Relaxed structures from a DFT study of Al on Ga's site at the threading edge (a-type) dislocation in GaN (P63mc)

They can include metastable forms and reference structures, such as a clean host or a free molecule. Learned potentials proposed many of the starting structures, and made any amorphous part.

The defect in the dipole's cell (AlGa339N340), relaxed in r2SCAN:
680
Lattice="27.1075 0 -0.0001 1.6682 27.6389 -0.0003 0 0 10.3674" pbc="T T T"
Ga 19.482 0.194 0
Ga 22.84 0.233 0
Ga 16.122 0.283 0
Ga 26.238 0.381 0
Ga 12.721 0.478 0
Ga 2.54 0.554 0
Ga 5.943 0.694 -0.001
Ga 9.316 0.666 0
Ga 13.757 17.233 -0.001
Ga 10.706 17.377 -0.001
Ga 23.855 19.732 0
Ga 26.868 19.94 0
Ga 15.443 19.961 0.001
Ga 2.871 20.086 -0.001
Ga 12.343 20.101 0
Ga 6.029 20.168 -0.001
Ga 9.195 20.174 -0.001
Ga 21.139 22.323 0.042
Ga 24.719 22.531 0.003
Ga 17.574 22.555 0.003
Ga 19.44 25.131 0.005
Ga 22.847 25.109 0.005
Ga 16.015 25.339 0.002
Ga 26.279 25.283 0.002
Ga 2.575 25.458 0
Ga 12.626 25.53 0
Ga 5.946 25.588 -0.001
Ga 9.283 25.617 -0.001
Ga 21.151 19.167 0.125
N 18.025 8.427 1.946
N 21.158 8.382 1.946
N 24.296 8.433 1.945
N 14.929 8.563 1.946
N 27.402 8.576 1.944
N 3.317 8.801 1.935
N 11.912 8.777 1.938
N 6.133 9.198 1.886
N 9.094 9.175 1.89
N 19.625 11.175 1.937
N 22.692 11.176 1.937
N 16.585 11.307 1.939
N 25.738 11.307 1.938
N 1.624 11.539 1.937
N 13.596 11.529 1.938
N 4.559 11.832 1.921
N 10.665 11.818 1.923
N 7.617 11.944 1.917
N 21.156 13.919 1.924
N 18.142 14.03 1.929
N 24.175 14.024 1.93
N 15.174 14.287 1.938
N 27.146 14.284 1.937
N 3.018 14.527 1.934
N 12.2 14.522 1.935
N 6.07 14.661 1.932
N 9.157 14.66 1.932
N 19.671 16.708 1.853
N 22.641 16.702 1.912
N 16.751 17.038 1.937
N 25.563 17.022 1.935
N 1.452 17.246 1.939
N 13.76 17.253 1.94
N 4.512 17.386 1.94
N 7.612 17.434 1.94
N 10.709 17.39 1.94
N 21.158 19.478 1.916
N 18.418 19.771 1.929
N 23.893 19.757 1.93
N 15.422 19.974 1.941
N 26.888 19.951 1.939
N 2.88 20.088 1.944
N 12.334 20.106 1.945
N 6.03 20.166 1.946
N 9.193 20.173 1.947
N 19.483 0.17 1.967
N 22.837 0.204 1.966
N 16.126 0.256 1.968
N 26.235 0.346 1.963
N 12.725 0.447 1.967
N 2.538 0.52 1.964
N 9.318 0.643 1.971
N 5.943 0.67 1.97
N 17.841 2.918 1.962
N 21.154 2.89 1.961
N 24.484 2.949 1.96
N 14.5 3.033 1.964
N 0.751 3.086 1.961
N 11.098 3.233 1.969
N 4.17 3.273 1.967
N 7.636 3.445 1.981
N 19.528 5.626 1.955
N 22.787 5.633 1.955
N 16.265 5.697 1.958
N 26.068 5.718 1.956
N 12.963 5.848 1.963
N 2.287 5.879 1.96
N 9.56 6.12 1.974
N 5.704 6.152 1.972
N 21.138 22.314 2.001
N 17.57 22.534 1.968
N 24.724 22.505 1.966
N 14.19 22.744 1.959
N 28.117 22.698 1.957
N 4.329 22.833 1.955
N 7.614 22.892 1.956
N 10.891 22.863 1.957
N 19.443 25.108 1.976
N 22.846 25.085 1.975
N 26.278 25.249 1.965
N 16.017 25.31 1.967
N 2.574 25.426 1.961
N 12.627 25.506 1.964
N 5.944 25.563 1.962
N 9.282 25.595 1.964
Ga 19.491 2.022 2.591
Ga 16.149 2.107 2.592
Ga 22.828 2.052 2.591
Ga 26.199 2.183 2.592
Ga 12.762 2.294 2.594
Ga 2.496 2.359 2.594
Ga 5.928 2.531 2.597
Ga 9.336 2.505 2.598
Ga 21.158 4.732 2.59
Ga 17.879 4.761 2.59
Ga 24.446 4.789 2.59
Ga 0.662 4.921 2.59
Ga 14.579 4.875 2.59
Ga 4.057 5.112 2.594
Ga 11.205 5.074 2.596
Ga 7.646 5.312 2.634
Ga 16.43 7.536 2.592
Ga 19.577 7.465 2.591
Ga 22.742 7.472 2.591
Ga 25.898 7.555 2.591
Ga 1.9 7.701 2.592
Ga 13.331 7.676 2.593
Ga 4.91 7.913 2.591
Ga 10.318 7.888 2.593
Ga 21.159 10.214 2.59
Ga 18.067 10.261 2.591
Ga 24.252 10.267 2.59
Ga 15.02 10.404 2.591
Ga 27.308 10.414 2.59
Ga 3.195 10.641 2.586
Ga 12.029 10.622 2.587
Ga 6.112 10.986 2.585
Ga 9.112 10.97 2.586
Ga 19.621 12.996 2.587
Ga 22.692 12.997 2.587
Ga 16.588 13.139 2.588
Ga 25.732 13.138 2.587
Ga 1.605 13.382 2.586
Ga 13.613 13.375 2.587
Ga 4.578 13.643 2.588
Ga 10.643 13.632 2.589
Ga 7.613 13.743 2.588
Ga 21.145 15.726 2.569
Ga 24.187 15.84 2.583
Ga 18.133 15.852 2.57
Ga 15.187 16.132 2.588
Ga 27.132 16.126 2.586
Ga 3.02 16.354 2.589
Ga 12.197 16.352 2.589
Ga 6.073 16.48 2.589
Ga 9.15 16.479 2.59
Ga 19.705 18.506 2.555
Ga 22.603 18.505 2.567
Ga 16.85 18.883 2.588
Ga 25.459 18.864 2.587
Ga 1.37 19.08 2.588
Ga 13.839 19.09 2.589
Ga 4.474 19.215 2.588
Ga 10.746 19.22 2.589
Ga 7.613 19.262 2.589
Ga 19.221 21.484 2.577
Ga 23.069 21.465 2.578
Ga 15.806 21.78 2.581
Ga 26.493 21.751 2.58
Ga 2.708 21.911 2.585
Ga 12.504 21.933 2.586
Ga 5.986 21.996 2.587
Ga 9.243 22.004 2.587
Ga 21.14 24.181 2.59
Ga 24.605 24.335 2.589
Ga 17.681 24.369 2.588
Ga 28.023 24.525 2.588
Ga 14.276 24.579 2.589
Ga 4.288 24.666 2.589
Ga 7.618 24.729 2.589
Ga 10.933 24.7 2.589
Ga 22.831 26.946 2.591
Ga 19.459 26.971 2.591
Ga 26.234 27.088 2.591
Ga 16.056 27.156 2.591
Ga 2.536 27.261 2.591
Ga 5.934 27.407 2.591
Ga 9.292 27.444 2.592
Ga 12.654 27.353 2.592
Ga 7.607 8.458 2.716
N 21.159 4.748 4.548
N 17.882 4.775 4.549
N 24.444 4.808 4.547
N 0.656 4.943 4.549
N 16.438 7.532 4.537
N 19.579 7.466 4.538
N 22.741 7.474 4.538
N 25.89 7.554 4.535
N 1.88 7.691 4.53
N 13.349 7.663 4.533
N 4.873 7.887 4.52
N 10.352 7.861 4.523
N 7.604 8.161 4.509
N 18.062 10.249 4.532
N 21.158 10.206 4.532
N 24.257 10.256 4.531
N 15.012 10.384 4.532
N 27.315 10.396 4.53
N 3.203 10.621 4.526
N 12.019 10.6 4.529
N 6.126 10.944 4.503
N 9.097 10.925 4.505
N 19.613 12.98 4.524
N 22.698 12.981 4.524
N 16.57 13.116 4.527
N 25.749 13.116 4.525
N 1.621 13.36 4.529
N 13.595 13.351 4.53
N 4.593 13.62 4.521
N 10.628 13.607 4.522
N 7.613 13.722 4.518
N 21.15 15.698 4.499
N 18.106 15.82 4.504
N 24.207 15.811 4.514
N 15.175 16.107 4.531
N 27.143 16.105 4.529
N 3.03 16.336 4.53
N 12.186 16.332 4.531
N 6.077 16.467 4.529
N 9.146 16.465 4.529
N 22.633 18.446 4.481
N 19.674 18.455 4.471
N 25.45 18.843 4.527
N 16.858 18.858 4.53
N 1.367 19.067 4.536
N 13.842 19.075 4.537
N 4.474 19.209 4.537
N 10.747 19.212 4.538
N 7.613 19.258 4.538
N 2.704 21.923 4.548
N 12.509 21.941 4.549
N 5.985 22.007 4.547
N 9.245 22.014 4.547
N 19.491 2.043 4.556
N 16.148 2.131 4.556
N 22.83 2.077 4.554
N 26.2 2.215 4.553
N 12.759 2.324 4.559
N 2.497 2.393 4.557
N 9.333 2.528 4.568
N 5.929 2.555 4.567
N 14.584 4.892 4.551
N 4.051 5.138 4.558
N 11.208 5.099 4.56
N 7.641 5.324 4.593
N 19.216 21.511 4.565
N 23.07 21.492 4.564
N 15.812 21.788 4.554
N 26.486 21.763 4.552
N 21.139 24.192 4.573
N 17.678 24.401 4.56
N 24.605 24.369 4.559
N 14.275 24.604 4.555
N 28.023 24.556 4.553
N 4.289 24.692 4.552
N 7.619 24.749 4.552
N 10.933 24.72 4.553
N 19.457 26.993 4.562
N 22.832 26.969 4.562
N 26.237 27.122 4.556
N 16.051 27.187 4.559
N 2.539 27.296 4.555
N 5.937 27.436 4.558
N 12.649 27.38 4.559
N 9.291 27.468 4.559
Ga 19.482 0.194 5.184
Ga 22.84 0.233 5.183
Ga 16.122 0.283 5.184
Ga 26.238 0.381 5.183
Ga 12.72 0.479 5.184
Ga 2.54 0.554 5.183
Ga 5.943 0.694 5.183
Ga 9.316 0.666 5.184
Ga 17.841 2.938 5.181
Ga 21.155 2.91 5.181
Ga 24.486 2.974 5.18
Ga 0.751 3.116 5.18
Ga 14.499 3.058 5.181
Ga 4.17 3.308 5.18
Ga 11.096 3.264 5.181
Ga 7.635 3.456 5.183
Ga 19.53 5.635 5.179
Ga 22.787 5.644 5.179
Ga 16.269 5.705 5.178
Ga 26.064 5.73 5.176
Ga 2.28 5.891 5.171
Ga 12.969 5.857 5.173
Ga 9.558 6.144 5.17
Ga 5.706 6.181 5.169
Ga 18.026 8.419 5.181
Ga 21.158 8.378 5.181
Ga 24.296 8.427 5.18
Ga 14.933 8.547 5.182
Ga 27.398 8.562 5.18
Ga 3.308 8.779 5.178
Ga 11.919 8.754 5.18
Ga 6.162 9.142 5.157
Ga 9.06 9.117 5.159
Ga 19.62 11.161 5.181
Ga 22.696 11.162 5.181
Ga 16.574 11.287 5.181
Ga 25.748 11.289 5.18
Ga 1.634 11.517 5.177
Ga 13.585 11.505 5.179
Ga 4.578 11.804 5.174
Ga 10.645 11.788 5.175
Ga 7.616 11.919 5.173
Ga 21.156 13.901 5.179
Ga 18.126 14.009 5.179
Ga 24.19 14 5.18
Ga 15.157 14.262 5.179
Ga 27.163 14.261 5.178
Ga 3.035 14.505 5.179
Ga 12.183 14.499 5.18
Ga 6.076 14.646 5.179
Ga 9.149 14.644 5.179
Ga 19.656 16.666 5.177
Ga 22.652 16.655 5.176
Ga 16.744 17.013 5.177
Ga 25.572 17.003 5.178
Ga 1.46 17.228 5.182
Ga 13.752 17.234 5.183
Ga 4.516 17.375 5.182
Ga 7.612 17.426 5.182
Ga 10.704 17.378 5.183
Ga 18.454 19.743 5.184
Ga 23.857 19.73 5.183
Ga 26.869 19.941 5.183
Ga 15.441 19.961 5.184
Ga 2.872 20.087 5.183
Ga 12.342 20.102 5.184
Ga 6.029 20.168 5.183
Ga 9.195 20.174 5.183
Ga 21.134 22.325 5.225
Ga 24.718 22.531 5.186
Ga 17.572 22.559 5.187
Ga 28.111 22.721 5.182
Ga 14.195 22.762 5.182
Ga 4.327 22.852 5.182
Ga 7.615 22.907 5.182
Ga 10.894 22.877 5.182
Ga 19.439 25.132 5.189
Ga 22.847 25.109 5.189
Ga 16.014 25.34 5.185
Ga 26.278 25.282 5.186
Ga 2.575 25.458 5.184
Ga 12.625 25.53 5.183
Ga 5.945 25.588 5.183
Ga 9.283 25.617 5.183
Ga 21.154 19.176 5.311
N 22.837 0.204 7.15
N 26.235 0.346 7.147
N 2.538 0.52 7.148
N 17.841 2.918 7.145
N 21.154 2.89 7.144
N 24.484 2.949 7.144
N 14.5 3.033 7.147
N 0.751 3.086 7.145
N 19.528 5.626 7.139
N 22.787 5.633 7.139
N 16.265 5.697 7.141
N 26.068 5.718 7.14
N 12.963 5.848 7.146
N 2.287 5.879 7.144
N 18.025 8.427 7.13
N 21.158 8.382 7.13
N 24.296 8.433 7.129
N 14.929 8.563 7.129
N 27.402 8.576 7.128
N 3.317 8.801 7.118
N 11.912 8.777 7.122
N 6.133 9.198 7.069
N 9.094 9.175 7.073
N 19.625 11.175 7.12
N 22.692 11.176 7.121
N 16.585 11.306 7.123
N 25.738 11.307 7.122
N 1.624 11.539 7.12
N 13.596 11.529 7.122
N 4.559 11.832 7.105
N 10.665 11.818 7.107
N 7.617 11.944 7.101
N 21.156 13.922 7.111
N 18.141 14.033 7.114
N 24.175 14.023 7.113
N 15.174 14.286 7.122
N 27.146 14.284 7.12
N 3.018 14.527 7.117
N 12.2 14.522 7.119
N 6.07 14.661 7.115
N 9.157 14.66 7.116
N 19.671 16.71 7.092
N 22.638 16.697 7.097
N 16.753 17.034 7.12
N 25.563 17.022 7.119
N 1.452 17.246 7.123
N 13.76 17.254 7.124
N 4.511 17.386 7.123
N 7.612 17.434 7.124
N 10.709 17.39 7.124
N 21.156 19.472 7.105
N 18.42 19.769 7.116
N 23.893 19.756 7.112
N 15.422 19.974 7.124
N 26.888 19.951 7.123
N 2.88 20.088 7.128
N 12.334 20.106 7.129
N 6.03 20.166 7.13
N 9.193 20.173 7.13
N 14.19 22.744 7.143
N 28.117 22.698 7.141
N 4.329 22.833 7.139
N 7.614 22.892 7.14
N 10.891 22.863 7.141
N 26.278 25.249 7.149
N 2.574 25.426 7.145
N 12.627 25.506 7.148
N 5.944 25.563 7.146
N 9.283 25.595 7.147
N 19.483 0.17 7.151
N 16.126 0.256 7.151
N 12.725 0.447 7.151
N 9.318 0.643 7.154
N 5.943 0.67 7.154
N 11.098 3.233 7.152
N 4.17 3.273 7.151
N 7.636 3.445 7.165
N 9.56 6.12 7.158
N 5.704 6.152 7.156
N 21.137 22.313 7.184
N 17.57 22.534 7.152
N 24.724 22.504 7.15
N 19.443 25.108 7.159
N 22.845 25.085 7.159
N 16.017 25.31 7.151
Ga 22.605 18.501 7.748
Ga 19.491 2.022 7.775
Ga 16.149 2.106 7.775
Ga 22.828 2.052 7.774
Ga 26.199 2.183 7.775
Ga 12.762 2.294 7.778
Ga 2.496 2.359 7.778
Ga 5.928 2.531 7.781
Ga 9.337 2.505 7.781
Ga 21.158 4.732 7.774
Ga 17.879 4.761 7.774
Ga 24.446 4.789 7.773
Ga 0.662 4.921 7.774
Ga 14.579 4.875 7.774
Ga 4.057 5.112 7.778
Ga 11.205 5.074 7.779
Ga 7.646 5.312 7.818
Ga 16.43 7.536 7.776
Ga 19.577 7.465 7.775
Ga 22.742 7.472 7.774
Ga 25.898 7.555 7.775
Ga 1.9 7.701 7.775
Ga 13.331 7.676 7.777
Ga 4.91 7.913 7.775
Ga 10.318 7.888 7.777
Ga 21.158 10.214 7.774
Ga 18.067 10.261 7.775
Ga 24.252 10.267 7.774
Ga 15.02 10.404 7.775
Ga 27.308 10.414 7.774
Ga 3.195 10.641 7.769
Ga 12.029 10.622 7.771
Ga 6.112 10.986 7.769
Ga 9.112 10.97 7.77
Ga 19.621 12.996 7.77
Ga 22.692 12.996 7.77
Ga 16.588 13.139 7.771
Ga 25.733 13.138 7.771
Ga 1.605 13.382 7.769
Ga 13.612 13.375 7.771
Ga 4.578 13.643 7.772
Ga 10.643 13.632 7.772
Ga 7.613 13.743 7.772
Ga 21.149 15.723 7.774
Ga 18.127 15.849 7.775
Ga 24.187 15.838 7.766
Ga 15.187 16.131 7.77
Ga 27.132 16.126 7.769
Ga 3.02 16.354 7.772
Ga 12.197 16.351 7.773
Ga 6.073 16.48 7.773
Ga 9.15 16.479 7.774
Ga 19.706 18.511 7.763
Ga 16.849 18.881 7.77
Ga 25.459 18.864 7.771
Ga 1.37 19.08 7.772
Ga 13.839 19.09 7.774
Ga 4.474 19.215 7.772
Ga 10.746 19.22 7.773
Ga 7.613 19.262 7.773
Ga 19.222 21.485 7.76
Ga 23.07 21.464 7.761
Ga 15.806 21.779 7.765
Ga 26.493 21.751 7.763
Ga 2.708 21.911 7.768
Ga 12.504 21.933 7.769
Ga 5.986 21.996 7.771
Ga 9.243 22.004 7.771
Ga 21.14 24.181 7.774
Ga 24.605 24.334 7.772
Ga 17.681 24.369 7.772
Ga 28.023 24.525 7.772
Ga 14.276 24.578 7.773
Ga 4.288 24.666 7.772
Ga 7.618 24.729 7.773
Ga 10.933 24.7 7.773
Ga 22.831 26.946 7.775
Ga 19.459 26.97 7.775
Ga 26.234 27.088 7.775
Ga 16.056 27.156 7.775
Ga 2.536 27.261 7.775
Ga 5.934 27.407 7.775
Ga 9.292 27.444 7.776
Ga 12.654 27.353 7.776
Ga 7.607 8.458 7.9
N 19.491 2.043 9.739
N 16.148 2.13 9.74
N 22.83 2.077 9.738
N 26.2 2.216 9.737
N 12.76 2.324 9.743
N 2.497 2.393 9.741
N 21.159 4.748 9.731
N 17.882 4.775 9.733
N 24.444 4.808 9.731
N 0.655 4.944 9.732
N 14.584 4.892 9.735
N 4.051 5.138 9.742
N 11.209 5.099 9.744
N 16.438 7.532 9.721
N 19.579 7.466 9.722
N 22.741 7.475 9.721
N 25.889 7.554 9.719
N 1.88 7.691 9.714
N 13.35 7.663 9.717
N 4.873 7.887 9.704
N 10.352 7.861 9.707
N 7.604 8.161 9.693
N 18.062 10.25 9.716
N 21.158 10.207 9.715
N 24.256 10.258 9.715
N 15.013 10.385 9.716
N 27.314 10.397 9.714
N 3.203 10.621 9.71
N 12.02 10.6 9.712
N 6.126 10.944 9.687
N 9.097 10.925 9.689
N 19.614 12.98 9.706
N 22.695 12.986 9.707
N 16.574 13.12 9.71
N 25.747 13.118 9.709
N 1.62 13.36 9.712
N 13.597 13.352 9.714
N 4.592 13.62 9.704
N 10.628 13.607 9.706
N 7.613 13.722 9.701
N 21.113 15.718 9.708
N 18.142 15.835 9.711
N 24.197 15.813 9.698
N 15.184 16.108 9.714
N 27.139 16.105 9.713
N 3.029 16.336 9.714
N 12.19 16.332 9.715
N 6.077 16.467 9.713
N 9.147 16.465 9.713
N 19.669 18.408 9.684
N 22.633 18.449 9.66
N 25.449 18.843 9.711
N 16.859 18.859 9.711
N 1.366 19.067 9.72
N 13.844 19.075 9.721
N 4.474 19.209 9.721
N 10.747 19.212 9.722
N 7.613 19.258 9.722
N 19.221 21.501 9.748
N 23.071 21.494 9.748
N 15.812 21.788 9.738
N 26.486 21.763 9.736
N 2.704 21.923 9.732
N 12.509 21.94 9.733
N 5.985 22.007 9.731
N 9.245 22.013 9.731
N 17.68 24.398 9.744
N 24.605 24.369 9.742
N 14.276 24.603 9.739
N 28.023 24.556 9.737
N 4.289 24.691 9.736
N 7.619 24.749 9.736
N 10.933 24.72 9.737
N 19.457 26.993 9.746
N 22.832 26.969 9.745
N 26.237 27.122 9.739
N 16.052 27.186 9.742
N 2.539 27.296 9.739
N 5.937 27.436 9.741
N 12.65 27.38 9.743
N 9.291 27.468 9.743
N 9.333 2.528 9.752
N 5.929 2.555 9.751
N 7.641 5.324 9.777
N 21.14 24.191 9.757
Ga 6.162 9.142 10.341
Ga 9.061 9.117 10.343
Al 19.653 16.661 10.348
Ga 17.841 2.938 10.365
Ga 21.155 2.911 10.365
Ga 24.486 2.975 10.364
Ga 0.751 3.117 10.364
Ga 14.499 3.058 10.365
Ga 4.17 3.308 10.364
Ga 11.096 3.264 10.365
Ga 7.635 3.456 10.366
Ga 19.53 5.635 10.363
Ga 22.787 5.644 10.362
Ga 16.269 5.705 10.361
Ga 26.064 5.731 10.36
Ga 2.28 5.891 10.355
Ga 12.97 5.857 10.357
Ga 9.558 6.144 10.354
Ga 5.706 6.182 10.352
Ga 18.026 8.42 10.365
Ga 21.158 8.379 10.364
Ga 24.295 8.428 10.364
Ga 14.933 8.548 10.365
Ga 27.398 8.563 10.364
Ga 3.308 8.779 10.362
Ga 11.92 8.754 10.364
Ga 19.62 11.162 10.365
Ga 22.694 11.165 10.365
Ga 16.575 11.289 10.365
Ga 25.747 11.29 10.364
Ga 1.634 11.517 10.361
Ga 13.585 11.506 10.363
Ga 4.578 11.804 10.357
Ga 10.645 11.788 10.359
Ga 7.616 11.919 10.356
Ga 21.151 13.907 10.362
Ga 18.13 14.013 10.362
Ga 24.188 14.001 10.365
Ga 15.159 14.263 10.363
Ga 27.162 14.262 10.362
Ga 3.034 14.505 10.363
Ga 12.184 14.499 10.364
Ga 6.076 14.646 10.362
Ga 9.149 14.644 10.363
Ga 22.643 16.658 10.361
Ga 16.752 17.014 10.362
Ga 25.567 17.002 10.362
Ga 1.458 17.228 10.366
Ga 4.516 17.375 10.366
Ga 7.612 17.426 10.366
Ga 18.458 19.733 10.366
Ga 28.111 22.721 10.365
Ga 14.196 22.762 10.366
Ga 4.327 22.851 10.365
Ga 7.615 22.907 10.366
Ga 10.894 22.877 10.366
